Relaxed structures from a DFT study of CH2CN adsorbed on Ni-terminated δ-Ni2Si(100) (axes b < a < c)

They can include metastable forms and reference structures, such as a clean host or a free molecule. Learned potentials proposed many of the starting structures, and made any amorphous part.

A slab (C2H2NNi48Si24), relaxed in rev-vdW-DF2 with the first 32 atoms held:
77
Lattice="10.2355 0 0 -0.551 10.2207 0 0 0 22.5" pbc="T T F"
Ni 0.311 1.679 6
Ni 7.85 4.234 6
Ni 5.154 6.789 6
Ni 2.457 9.344 6
Ni 4.737 0.949 6.646
Ni 2.041 3.504 6.646
Ni 9.58 6.059 6.646
Ni 6.883 8.614 6.646
Si 9.008 0.055 6.872
Si 6.311 2.61 6.872
Si 3.615 5.165 6.872
Si 0.918 7.72 6.872
Si 2.542 1.332 7.232
Si -0.155 3.887 7.232
Si 7.384 6.443 7.232
Si 4.687 8.998 7.232
Ni 8.507 2.226 7.459
Ni 5.81 4.782 7.459
Ni 3.114 7.337 7.459
Ni 0.417 9.892 7.459
Ni 6.777 0.401 8.104
Ni 4.081 2.956 8.104
Ni 1.384 5.511 8.104
Ni 8.923 8.067 8.104
Ni 0.762 2.154 8.508
Ni 8.3 4.709 8.508
Ni 5.604 7.264 8.508
Ni 2.907 9.819 8.508
Ni 9.268 0.329 9.154
Ni 6.571 2.884 9.154
Ni 3.874 5.439 9.154
Ni 1.178 7.994 9.154
Si 4.991 1.218 9.28
Si 2.291 3.782 9.331
Si 9.838 6.333 9.345
Si 7.149 8.881 9.331
Si 8.732 2.458 9.786
Si 6.031 5.016 9.788
Si 3.338 7.575 9.792
Si 0.644 10.129 9.791
Ni 2.771 1.582 9.905
Ni 0.072 4.135 9.923
Ni 7.617 6.686 9.925
Ni 4.927 9.243 9.896
Ni 1.795 5.955 10.537
Ni 9.344 8.506 10.539
Ni 7.201 0.807 10.586
Ni 4.464 3.397 10.573
Ni 0.359 1.728 11.042
Ni 7.89 4.279 11.039
Ni 5.199 6.831 11.04
Ni 2.505 9.389 11.065
Ni 4.726 0.935 11.487
Ni 2.027 3.482 11.557
Ni 9.561 6.043 11.575
Ni 6.86 8.601 11.564
Si 6.26 2.564 12.061
Si 2.55 1.33 12.231
Ni 8.493 2.204 12.208
Ni 5.788 4.771 12.223
Ni 3.092 7.298 12.22
Si 4.676 8.979 12.206
Ni 0.392 9.875 12.215
Si -0.164 3.875 12.253
Si 3.544 5.075 12.279
Si 7.372 6.438 12.258
Si 0.854 7.656 12.28
Si 8.382 10.202 12.268
Ni 1.349 5.473 12.893
Ni 8.887 8.035 12.9
Ni 6.721 0.371 12.989
Ni 4.073 2.918 12.995
N 6.081 0.84 14.736
C 5.251 1.656 14.944
C 4.283 2.668 15.004
H 3.324 2.352 15.431
H 4.653 3.597 15.455

A slab (C2H2NNi48Si24), relaxed in rev-vdW-DF2 with the first 32 atoms held:
77
Lattice="10.2355 0 0 -0.551 10.2207 0 0 0 22.5" pbc="T T F"
Ni 0.311 1.679 6
Ni 7.85 4.234 6
Ni 5.154 6.789 6
Ni 2.457 9.344 6
Ni 4.737 0.949 6.646
Ni 2.041 3.504 6.646
Ni 9.58 6.059 6.646
Ni 6.883 8.614 6.646
Si 9.008 0.055 6.872
Si 6.311 2.61 6.872
Si 3.615 5.165 6.872
Si 0.918 7.72 6.872
Si 2.542 1.332 7.232
Si -0.155 3.887 7.232
Si 7.384 6.443 7.232
Si 4.687 8.998 7.232
Ni 8.507 2.226 7.459
Ni 5.81 4.782 7.459
Ni 3.114 7.337 7.459
Ni 0.417 9.892 7.459
Ni 6.777 0.401 8.104
Ni 4.081 2.956 8.104
Ni 1.384 5.511 8.104
Ni 8.923 8.067 8.104
Ni 0.762 2.154 8.508
Ni 8.3 4.709 8.508
Ni 5.604 7.264 8.508
Ni 2.907 9.819 8.508
Ni 9.268 0.329 9.154
Ni 6.571 2.884 9.154
Ni 3.874 5.439 9.154
Ni 1.178 7.994 9.154
Si 5.002 1.211 9.331
Si 2.285 3.769 9.277
Si 9.823 6.338 9.361
Si 7.148 8.883 9.358
Si 6.062 5.047 9.707
Si 8.734 2.478 9.801
Si 3.345 7.588 9.778
Si 0.647 10.133 9.791
Ni 2.792 1.59 9.9
Ni 0.069 4.131 9.933
Ni 4.929 9.244 9.942
Ni 7.621 6.692 9.961
Ni 7.218 0.83 10.533
Ni 1.719 5.989 10.547
Ni 9.341 8.51 10.541
Ni 4.595 3.419 10.586
Ni 2.518 9.426 11.02
Ni 0.373 1.712 11.062
Ni 7.719 4.279 11.121
Ni 5.221 6.758 11.058
Ni 2.064 3.474 11.495
Ni 4.713 0.964 11.573
Ni 9.548 5.982 11.604
Ni 6.857 8.587 11.592
Si 3.594 5.185 11.769
Si 6.277 2.563 12.147
Si 2.523 1.308 12.236
Ni 8.511 2.199 12.211
Ni 3.08 7.356 12.172
Ni 0.411 9.822 12.219
Si -0.133 3.858 12.257
Si 7.34 6.4 12.297
Si 0.827 7.581 12.313
Si 4.681 8.999 12.279
Si 8.405 10.194 12.28
Ni 5.726 4.768 12.674
Ni 6.747 0.39 12.886
Ni 8.877 8.007 12.896
Ni 4.022 2.917 12.99
Ni 1.477 5.402 12.96
N 4.669 4.38 14.265
C 3.463 4.326 14.461
C 2.167 4.77 14.79
H 1.478 3.979 15.101
H 2.17 5.635 15.47

A slab (C2H2NNi48Si24), relaxed in rev-vdW-DF2 with the first 32 atoms held:
77
Lattice="10.2355 0 0 -0.551 10.2207 0 0 0 22.5" pbc="T T F"
Ni 0.311 1.679 6
Ni 7.85 4.234 6
Ni 5.154 6.789 6
Ni 2.457 9.344 6
Ni 4.737 0.949 6.646
Ni 2.041 3.504 6.646
Ni 9.58 6.059 6.646
Ni 6.883 8.614 6.646
Si 9.008 0.055 6.872
Si 6.311 2.61 6.872
Si 3.615 5.165 6.872
Si 0.918 7.72 6.872
Si 2.542 1.332 7.232
Si -0.155 3.887 7.232
Si 7.384 6.443 7.232
Si 4.687 8.998 7.232
Ni 8.507 2.226 7.459
Ni 5.81 4.782 7.459
Ni 3.114 7.337 7.459
Ni 0.417 9.892 7.459
Ni 6.777 0.401 8.104
Ni 4.081 2.956 8.104
Ni 1.384 5.511 8.104
Ni 8.923 8.067 8.104
Ni 0.762 2.154 8.508
Ni 8.3 4.709 8.508
Ni 5.604 7.264 8.508
Ni 2.907 9.819 8.508
Ni 9.268 0.329 9.154
Ni 6.571 2.884 9.154
Ni 3.874 5.439 9.154
Ni 1.178 7.994 9.154
Si 5.002 1.21 9.33
Si 2.285 3.769 9.277
Si 9.823 6.338 9.361
Si 7.148 8.883 9.358
Si 6.062 5.047 9.707
Si 8.734 2.478 9.8
Si 3.345 7.588 9.777
Si 0.647 10.134 9.791
Ni 2.792 1.59 9.9
Ni 0.069 4.131 9.934
Ni 4.93 9.244 9.942
Ni 7.622 6.692 9.961
Ni 7.218 0.83 10.532
Ni 1.72 5.989 10.547
Ni 9.341 8.51 10.541
Ni 4.595 3.419 10.585
Ni 2.518 9.426 11.02
Ni 0.374 1.712 11.062
Ni 7.722 4.279 11.119
Ni 5.222 6.759 11.058
Ni 2.065 3.474 11.496
Ni 4.714 0.963 11.572
Ni 9.55 5.982 11.606
Ni 6.858 8.587 11.592
Si 3.595 5.186 11.768
Si 6.278 2.562 12.144
Si 2.525 1.308 12.236
Ni 8.513 2.199 12.21
Ni 3.081 7.357 12.172
Ni 0.411 9.823 12.219
Si -0.131 3.859 12.258
Si 7.341 6.401 12.297
Si 0.829 7.582 12.314
Si 4.682 9 12.279
Si 8.406 10.195 12.279
Ni 5.729 4.768 12.67
Ni 6.748 0.391 12.886
Ni 8.878 8.007 12.897
Ni 4.024 2.916 12.99
Ni 1.48 5.402 12.961
N 4.676 4.38 14.264
C 3.47 4.324 14.461
C 2.175 4.771 14.791
H 1.487 3.981 15.107
H 2.182 5.637 15.468

A slab (C2H2NNi48Si24), relaxed in rev-vdW-DF2 with the first 32 atoms held:
77
Lattice="10.2355 0 0 -0.551 10.2207 0 0 0 22.5" pbc="T T F"
Ni 0.311 1.679 6
Ni 7.85 4.234 6
Ni 5.154 6.789 6
Ni 2.457 9.344 6
Ni 4.737 0.949 6.646
Ni 2.041 3.504 6.646
Ni 9.58 6.059 6.646
Ni 6.883 8.614 6.646
Si 9.008 0.055 6.872
Si 6.311 2.61 6.872
Si 3.615 5.165 6.872
Si 0.918 7.72 6.872
Si 2.542 1.332 7.232
Si -0.155 3.887 7.232
Si 7.384 6.443 7.232
Si 4.687 8.998 7.232
Ni 8.507 2.226 7.459
Ni 5.81 4.782 7.459
Ni 3.114 7.337 7.459
Ni 0.417 9.892 7.459
Ni 6.777 0.401 8.104
Ni 4.081 2.956 8.104
Ni 1.384 5.511 8.104
Ni 8.923 8.067 8.104
Ni 0.762 2.154 8.508
Ni 8.3 4.709 8.508
Ni 5.604 7.264 8.508
Ni 2.907 9.819 8.508
Ni 9.268 0.329 9.154
Ni 6.571 2.884 9.154
Ni 3.874 5.439 9.154
Ni 1.178 7.994 9.154
Si 9.825 6.325 9.216
Si 4.995 1.221 9.344
Si 2.31 3.773 9.351
Si 7.137 8.887 9.36
Si 8.725 2.473 9.793
Si 6.025 5.016 9.788
Si 3.347 7.563 9.794
Si 0.646 10.133 9.783
Ni 2.773 1.572 9.927
Ni 0.087 4.133 9.881
Ni 7.612 6.687 9.926
Ni 4.918 9.241 9.929
Ni 7.195 0.833 10.535
Ni 4.485 3.377 10.532
Ni 9.317 8.542 10.543
Ni 1.821 5.918 10.581
Ni 0.337 1.713 11.036
Ni 7.875 4.304 11.088
Ni 5.209 6.841 11.065
Ni 2.496 9.37 11.05
Ni 9.584 6.088 11.386
Ni 4.716 0.922 11.574
Ni 1.984 3.487 11.583
Ni 6.893 8.539 11.604
Si 0.908 7.69 12.062
Si 2.518 1.313 12.248
Ni 8.464 2.203 12.218
Si -0.203 3.886 12.178
Ni 5.707 4.74 12.201
Ni 3.113 7.293 12.238
Ni 0.384 9.879 12.235
Si 8.382 10.212 12.205
Si 6.226 2.539 12.29
Si 3.46 5.068 12.345
Si 7.352 6.335 12.302
Si 4.691 8.979 12.257
Ni 6.745 0.358 12.892
Ni 4.017 2.902 12.904
Ni 8.986 8.027 12.943
Ni 1.2 5.505 12.997
N 8.152 6.518 13.95
C 9.39 6.63 14.218
C 0.287 6.03 14.789
H 1.055 6.718 15.156
H 0.082 5.175 15.445
